Relaxed structures: Fm-3m CaF2(110) on I-42d CaGeN2(110)

4 cells of CaF2(110) on 3 of CaGeN2(110), with [1-10] along [1-10]; the film is strained by +0.1% and −2.3% in the plane and +0.9% along its normal. The learned potential PET-MAD placed the film on the substrate, for up to three pairs of terminations. DFT then relaxed up to 6 Å on each side of the interface, with the rest of the substrate held and the rest of the film rigid, and the same atoms of each slab alone.

The interface (70 Ca, 80 F, 30 Ge and 60 N atoms), relaxed in r2SCAN+rVV10:
240
Lattice="-5.6585 5.2024 0 -4.3451 -10.4047 0 0 0 50.4" pbc="T T F"
N -5.556 -5.267 6.532
N -5.994 -0.065 6.532
N -0.773 -0.065 6.532
Ca -4.687 -7.963 6.658
Ca -5.125 -2.761 6.658
Ca -5.562 2.442 6.658
Ge -7.168 -5.051 7.168
Ge -7.606 0.151 7.168
Ge -2.385 0.151 7.168
N -8.142 -3.507 7.263
N -2.921 -3.507 7.263
N -3.359 1.696 7.263
N -7.731 -6.071 8.564
N -8.168 -0.868 8.564
N -2.948 -0.868 8.564
Ca -9.875 -5.144 8.759
Ca -4.654 -5.144 8.759
Ge -7.623 -2.608 8.821
Ge -2.403 -2.608 8.821
Ca -5.092 0.058 8.759
Ge -2.841 2.594 8.821
N -5.388 -8.238 9.057
N -5.826 -3.035 9.057
N -6.264 2.167 9.057
N -8.441 -3.062 10.421
N -3.22 -3.062 10.421
N -3.658 2.141 10.421
Ge -4.565 -7.796 10.692
Ca -7.34 -5.18 10.744
Ge -5.003 -2.594 10.692
Ca -7.777 0.023 10.744
Ca -2.557 0.023 10.744
Ge -5.441 2.609 10.692
N -5.146 -6.057 11.003
N -5.584 -0.855 11.003
N -0.363 -0.855 11.003
N -4.938 -8.66 12.314
N -5.376 -3.457 12.314
N -5.814 1.745 12.314
Ge -4.783 -5.202 12.618
Ca -7.612 -2.601 12.618
Ca -2.392 -2.601 12.618
Ge -5.221 0 12.618
Ge 0 0 12.618
Ca -2.829 2.601 12.618
N -8.215 -5.647 12.923
N -2.994 -5.647 12.923
N -3.432 -0.444 12.923
N -5.605 -5.647 14.236
N -6.043 -0.444 14.236
N -0.822 -0.444 14.236
Ca -4.564 -7.804 14.54
Ge -7.393 -5.202 14.54
Ge -2.173 -5.202 14.54
Ca -5.002 -2.601 14.54
Ge -2.61 0 14.54
Ca -5.44 2.601 14.54
N -7.986 -3.457 14.844
N -2.765 -3.457 14.844
N -3.203 1.745 14.844
N -7.767 -6.059 16.157
N -2.546 -6.059 16.157
N -2.984 -0.856 16.157
Ca -4.783 -5.202 16.462
Ge -7.612 -2.601 16.462
Ge -2.392 -2.601 16.462
Ca -5.221 0 16.462
Ca 0 0 16.462
Ge -2.829 2.601 16.462
N -5.386 -8.248 16.766
N -5.824 -3.046 16.766
N -6.261 2.157 16.766
N -8.434 -3.046 18.079
N -3.213 -3.046 18.079
N -3.651 2.157 18.079
Ge -4.564 -7.804 18.383
Ca -7.393 -5.202 18.383
Ca -2.173 -5.202 18.383
Ge -5.002 -2.601 18.383
Ca -2.61 0 18.383
Ge -5.44 2.601 18.383
N -5.157 -6.059 18.688
N -5.595 -0.856 18.688
N -0.374 -0.856 18.688
N -4.956 -8.642 19.987
N -5.295 -3.427 20.049
N -5.854 1.703 19.966
Ge -4.364 -10.366 20.277
Ca -7.14 -7.786 20.261
Ge -4.788 -5.187 20.314
Ca -2.419 -2.675 20.271
Ca -7.439 -2.484 20.297
Ge -5.237 -0.022 20.329
N -8.264 -5.692 20.578
N -3.458 -0.528 20.576
N -3.002 -5.614 20.685
N -5.676 -5.705 21.883
N -0.842 -0.375 21.885
N -6.045 -0.514 21.96
Ge -7.422 -5.182 22.139
Ca -5.468 2.718 22.115
Ca -4.361 -7.595 22.154
Ge -2.631 -0.057 22.162
Ge -7.792 0.032 22.31
N -8.033 -3.472 22.427
Ca -4.692 -2.465 22.398
N -3.409 1.63 22.399
N -2.477 -3.388 22.577
Ge -6.995 -7.708 23.61
N -7.794 -6.08 23.765
Ge -7.356 -2.486 23.806
N -3.049 -0.884 23.781
N -2.629 -6.1 23.898
Ca -4.38 -10.314 24.073
Ge -2.019 -2.381 24.074
N -5.415 -8.097 24.248
N -5.804 -3.088 24.324
Ca -4.912 0.478 24.354
N -5.946 2.704 24.447
Ca -5.353 -5.489 24.485
F -2.893 -2.962 25.8
F -9.212 -4.306 26.167
F -3.795 1.562 26.192
Ca -2.334 -5.258 26.349
F -5.678 -0.307 26.304
Ca -4.482 3.786 26.338
Ca -5.87 -8.884 26.483
F -6.513 -6.642 26.479
F -4.563 -4.84 26.48
Ca -5.221 -2.597 26.458
F -1.106 -0.705 26.486
F -7.473 -2.187 26.577
F -7.16 1.074 28.185
Ca -8.376 -3.249 28.295
Ca -1.919 -1.834 28.257
F -4.198 -1.601 28.254
Ca -4.791 0.682 28.26
F -5.285 2.911 28.275
F -4.987 -8.062 28.355
F -3.254 -6.117 28.366
Ca -5.566 -5.792 28.37
F -7.926 -5.491 28.35
F -6.052 -3.559 28.381
F -2.526 0.46 28.372
Ca -2.344 -5.146 30.225
F -2.837 -2.859 30.219
F -7.473 -2.229 30.247
F -1.063 -0.93 30.209
F -5.687 -0.267 30.176
Ca -4.418 3.952 30.25
F -6.451 -6.781 30.261
F -4.646 -4.812 30.285
F -9.288 -4.175 30.273
Ca -5.159 -2.548 30.255
Ca -1.59 1.357 30.271
F -3.923 1.68 30.257
F -5.033 -8.075 32.175
F -3.236 -6.119 32.174
Ca -5.55 -5.797 32.174
F -7.862 -5.474 32.175
F -6.065 -3.518 32.174
Ca -8.379 -3.196 32.174
Ca -1.962 -1.896 32.174
F -4.275 -1.572 32.175
F -2.478 0.384 32.174
Ca -4.792 0.706 32.174
F -7.104 1.029 32.175
F -5.307 2.985 32.174
F -6.444 -6.77 34.11
Ca -2.341 -5.147 34.11
F -4.654 -4.824 34.11
F -9.274 -4.168 34.11
F -2.857 -2.868 34.11
Ca -5.171 -2.546 34.11
F -7.483 -2.223 34.11
F -1.067 -0.922 34.11
F -5.686 -0.267 34.11
Ca -1.584 1.356 34.11
F -3.896 1.679 34.11
Ca -4.413 3.957 34.11
F -5.033 -8.075 36.047
F -3.236 -6.119 36.046
Ca -5.55 -5.797 36.046
F -7.862 -5.474 36.047
F -6.065 -3.518 36.046
Ca -8.379 -3.196 36.046
Ca -1.962 -1.896 36.046
F -4.275 -1.572 36.047
F -2.478 0.384 36.046
Ca -4.792 0.706 36.046
F -7.104 1.029 36.047
F -5.307 2.985 36.046
F -6.444 -6.77 37.982
Ca -2.341 -5.147 37.982
F -4.654 -4.824 37.982
F -9.274 -4.168 37.982
F -2.857 -2.868 37.982
Ca -5.171 -2.546 37.982
F -7.483 -2.223 37.982
F -1.067 -0.922 37.982
F -5.686 -0.267 37.982
Ca -1.584 1.356 37.982
F -3.896 1.679 37.982
Ca -4.413 3.957 37.982
F -5.033 -8.077 39.929
F -3.232 -6.118 39.928
Ca -5.549 -5.798 39.898
F -7.862 -5.476 39.929
F -6.062 -3.517 39.928
Ca -8.379 -3.197 39.898
Ca -1.962 -1.896 39.898
F -4.275 -1.574 39.929
F -2.474 0.385 39.928
Ca -4.791 0.705 39.898
F -7.104 1.027 39.929
F -5.304 2.986 39.928
F -6.447 -6.777 41.833
F -4.649 -4.822 41.831
F -9.276 -4.175 41.833
F -2.86 -2.875 41.833
F -7.478 -2.22 41.831
F -1.062 -0.92 41.831
F -5.689 -0.274 41.833
F -3.891 1.681 41.831
Ca -2.341 -5.15 41.927
Ca -5.17 -2.549 41.927
Ca -1.583 1.353 41.927
Ca -4.412 3.954 41.927
Ca -5.548 -5.801 43.632
Ca -8.377 -3.2 43.632
Ca -1.961 -1.899 43.632
Ca -4.79 0.702 43.632
F -4.993 -8.038 43.81
F -3.272 -6.164 43.802
F -7.822 -5.437 43.81
F -6.101 -3.562 43.802
F -4.235 -1.535 43.81
F -2.514 0.339 43.802
F -7.064 1.066 43.81
F -5.343 2.941 43.802

The strained slab of Fm-3m CaF2(110) alone (40 Ca and 80 F atoms), relaxed in r2SCAN+rVV10:
120
Lattice="-5.6585 5.2024 0 -4.3451 -10.4047 0 0 0 30.72" pbc="T T F"
F -6.476 -6.804 6.657
F -4.616 -4.781 6.655
F -9.306 -4.203 6.657
F -2.889 -2.902 6.657
F -7.445 -2.18 6.656
F -1.029 -0.879 6.655
F -5.718 -0.301 6.657
F -3.858 1.722 6.655
Ca -2.338 -5.142 6.813
Ca -5.167 -2.541 6.812
Ca -1.58 1.361 6.813
Ca -4.409 3.962 6.812
Ca -5.546 -5.792 8.527
Ca -8.376 -3.191 8.527
Ca -1.959 -1.89 8.527
Ca -4.789 0.711 8.527
F -5.027 -8.066 8.617
F -3.237 -6.119 8.617
F -7.856 -5.465 8.617
F -6.066 -3.518 8.617
F -4.269 -1.563 8.617
F -2.479 0.384 8.617
F -7.098 1.038 8.617
F -5.308 2.985 8.617
F -6.441 -6.764 10.518
Ca -2.339 -5.141 10.549
F -4.653 -4.819 10.518
F -9.27 -4.162 10.518
F -2.853 -2.862 10.518
Ca -5.168 -2.54 10.549
F -7.482 -2.218 10.518
F -1.066 -0.917 10.518
F -5.683 -0.261 10.518
Ca -1.581 1.362 10.549
F -3.895 1.684 10.518
Ca -4.41 3.963 10.549
F -5.031 -8.069 12.457
F -3.234 -6.113 12.456
Ca -5.548 -5.791 12.456
F -7.86 -5.468 12.457
F -6.063 -3.512 12.456
Ca -8.377 -3.19 12.456
Ca -1.96 -1.889 12.456
F -4.273 -1.566 12.457
F -2.476 0.39 12.456
Ca -4.79 0.712 12.456
F -7.103 1.035 12.457
F -5.305 2.991 12.456
F -6.442 -6.763 14.392
Ca -2.34 -5.141 14.392
F -4.652 -4.818 14.393
F -9.271 -4.162 14.392
F -2.855 -2.862 14.392
Ca -5.169 -2.54 14.392
F -7.481 -2.216 14.393
F -1.065 -0.916 14.393
F -5.684 -0.261 14.392
Ca -1.582 1.362 14.392
F -3.894 1.685 14.393
Ca -4.411 3.963 14.392
F -5.031 -8.069 16.328
F -3.234 -6.113 16.328
Ca -5.548 -5.791 16.328
F -7.86 -5.468 16.328
F -6.063 -3.512 16.328
Ca -8.377 -3.19 16.328
Ca -1.96 -1.889 16.328
F -4.273 -1.566 16.328
F -2.476 0.39 16.328
Ca -4.79 0.712 16.328
F -7.103 1.035 16.328
F -5.305 2.991 16.328
F -6.442 -6.763 18.264
Ca -2.34 -5.141 18.264
F -4.652 -4.818 18.264
F -9.271 -4.162 18.264
F -2.855 -2.862 18.264
Ca -5.169 -2.54 18.264
F -7.481 -2.216 18.264
F -1.065 -0.916 18.264
F -5.684 -0.261 18.264
Ca -1.582 1.362 18.264
F -3.894 1.685 18.264
Ca -4.411 3.963 18.264
F -5.031 -8.071 20.211
F -3.23 -6.112 20.21
Ca -5.547 -5.792 20.18
F -7.86 -5.47 20.211
F -6.06 -3.511 20.21
Ca -8.377 -3.191 20.18
Ca -1.96 -1.89 20.18
F -4.273 -1.568 20.211
F -2.473 0.391 20.21
Ca -4.789 0.711 20.18
F -7.103 1.033 20.211
F -5.302 2.992 20.21
F -6.445 -6.77 22.115
F -4.647 -4.815 22.113
F -9.274 -4.169 22.115
F -2.858 -2.869 22.115
F -7.476 -2.214 22.113
F -1.06 -0.914 22.113
F -5.687 -0.268 22.115
F -3.889 1.688 22.113
Ca -2.339 -5.144 22.209
Ca -5.168 -2.543 22.209
Ca -1.581 1.359 22.209
Ca -4.41 3.96 22.209
Ca -5.546 -5.795 23.914
Ca -8.375 -3.194 23.914
Ca -1.959 -1.893 23.914
Ca -4.788 0.708 23.914
F -4.991 -8.032 24.092
F -3.27 -6.157 24.084
F -7.82 -5.43 24.092
F -6.099 -3.556 24.084
F -4.233 -1.529 24.092
F -2.512 0.345 24.084
F -7.062 1.073 24.092
F -5.341 2.947 24.084
